Relaxed structures: SnO on WSSe

In the stack, the two sheets are strained by up to about 3% to share a cell.

The stack (O24S19Se19Sn24W19), relaxed in r2SCAN+rVV10:
105
Lattice="8.4857 0 0 -1.7589 20.1535 0 0 0 23.4027" pbc="T T F"
S 4.852 0.708 6.997
S 7.886 1.767 6.997
S 2.433 2.828 6.997
S 5.468 3.887 6.995
S 0.016 4.948 6.992
S 3.049 6.01 6.992
S 6.083 7.072 6.993
S 0.631 8.132 6.995
S 3.665 9.193 6.996
S 6.699 10.254 6.996
S 1.248 11.313 6.996
S 4.28 12.375 6.995
S -1.172 13.435 6.996
S 1.863 14.495 6.995
S 4.895 15.557 6.994
S -0.555 16.616 6.993
S 2.479 17.678 6.992
S 5.512 18.739 6.993
S 0.059 19.8 6.995
W 8.483 0 8.531
W 3.031 1.061 8.533
W 6.065 2.122 8.534
W 0.613 3.183 8.532
W 3.646 4.244 8.528
W 6.681 5.305 8.525
W 1.227 6.365 8.525
W 4.261 7.425 8.527
W 7.296 8.486 8.531
W 1.845 9.546 8.533
W 4.879 10.608 8.532
W -0.573 11.668 8.532
W 2.46 12.729 8.531
W 5.493 13.79 8.53
W 0.041 14.85 8.53
W 3.076 15.91 8.528
W 6.11 16.971 8.526
W 0.658 18.032 8.526
W 3.691 19.093 8.527
Se 4.851 0.705 10.242
Se 7.885 1.768 10.244
Se 2.434 2.831 10.241
Se 5.468 3.894 10.234
Se 0.014 4.954 10.229
Se 3.046 6.01 10.228
Se 6.08 7.069 10.234
Se 0.631 8.13 10.24
Se 3.667 9.192 10.241
Se 6.701 10.252 10.24
Se 1.248 11.313 10.239
Se 4.279 12.375 10.238
Se 7.311 13.436 10.238
Se 1.86 14.497 10.239
Se 4.897 15.559 10.237
Se -0.552 16.619 10.232
Se 2.48 17.677 10.228
Se 5.512 18.734 10.231
Se 0.059 19.795 10.237
Sn 2.005 1.012 14.043
Sn 5.394 2.686 14.044
Sn 0.298 4.365 14.049
Sn 3.689 6.049 14.049
Sn 7.077 7.73 14.045
Sn 1.978 9.408 14.042
Sn 5.366 11.086 14.043
Sn 0.272 12.766 14.044
Sn 3.66 14.445 14.044
Sn 7.046 16.124 14.046
Sn 1.949 17.806 14.049
Sn 5.341 19.488 14.048
O 0.311 0.17 15.217
O 6.248 1.01 15.224
O 3.699 1.85 15.218
O 1.152 2.689 15.224
O 7.088 3.529 15.217
O 4.541 4.368 15.222
O 1.992 5.209 15.217
O 7.929 6.048 15.221
O 5.383 6.889 15.217
O 2.832 7.728 15.221
O 0.285 8.568 15.217
O 6.222 9.407 15.221
O 3.673 10.246 15.216
O 1.126 11.087 15.221
O 7.063 11.926 15.215
O 4.515 12.766 15.221
O 1.966 13.606 15.216
O -0.582 14.445 15.221
O 5.354 15.285 15.218
O 2.807 16.125 15.221
O 0.257 16.964 15.217
O 6.196 17.805 15.221
O 3.648 18.644 15.217
O 1.099 19.485 15.223
Sn 4.553 0.17 16.398
Sn 7.942 1.849 16.398
Sn 2.846 3.529 16.398
Sn 6.235 5.208 16.398
Sn 1.138 6.888 16.398
Sn 4.527 8.568 16.398
Sn -0.569 10.247 16.397
Sn 2.82 11.926 16.397
Sn 6.209 13.605 16.397
Sn 1.112 15.285 16.398
Sn 4.502 16.965 16.398
Sn -0.595 18.644 16.398
